Relaxed structures: Cr4NiGaS8

In Cr4NiGaS8, every Ni atom was replaced by Pd or Pt. Each began in the structure of Cr4NiGaS8, and the atoms and the lattice relaxed within its symmetry.

Cr4NiGaS8 (F-43m), spin-polarized, relaxed in r2SCAN:
{"group": "F-43m", "cell": {"a": 9.915}, "sites": [["Cr", "16e", 0.1286, 0.1286, 0.6286], ["Ga", "4c", 0.25, 0.25, 0.25], ["Ni", "4a", 0, 0, 0], ["S", "16e", 0.1164, 0.1164, 0.3836], ["S", "16e", 0.1315, 0.1315, 0.8685]]}

Cr4PdGaS8 (F-43m), spin-polarized, relaxed in PBEsol:
{"group": "F-43m", "cell": {"a": 9.855}, "sites": [["Cr", "16e", 0.1296, 0.1296, 0.6296], ["Ga", "4c", 0.25, 0.25, 0.25], ["Pd", "4a", 0, 0, 0], ["S", "16e", 0.1146, 0.1146, 0.3854], ["S", "16e", 0.1353, 0.1353, 0.8647]]}

Cr4PtGaS8 (F-43m), spin-polarized, relaxed in PBEsol:
{"group": "F-43m", "cell": {"a": 9.841}, "sites": [["Cr", "16e", 0.1293, 0.1293, 0.6293], ["Ga", "4c", 0.25, 0.25, 0.25], ["Pt", "4a", 0, 0, 0], ["S", "16e", 0.1146, 0.1146, 0.3854], ["S", "16e", 0.1349, 0.1349, 0.8651]]}

Cr4PtGaS8 (F-43m), spin-polarized, relaxed in HSE06:
{"group": "F-43m", "cell": {"a": 9.996}, "sites": [["Cr", "16e", 0.1281, 0.1281, 0.6281], ["Ga", "4c", 0.25, 0.25, 0.25], ["Pt", "4a", 0, 0, 0], ["S", "16e", 0.1165, 0.1165, 0.3835], ["S", "16e", 0.1356, 0.1356, 0.8644]]}

Cr4PtGaS8 (F-43m), spin-polarized, relaxed in HSE12s:
{"group": "F-43m", "cell": {"a": 10.004}, "sites": [["Cr", "16e", 0.1282, 0.1282, 0.6282], ["Ga", "4c", 0.25, 0.25, 0.25], ["Pt", "4a", 0, 0, 0], ["S", "16e", 0.1168, 0.1168, 0.3832], ["S", "16e", 0.1355, 0.1355, 0.8645]]}
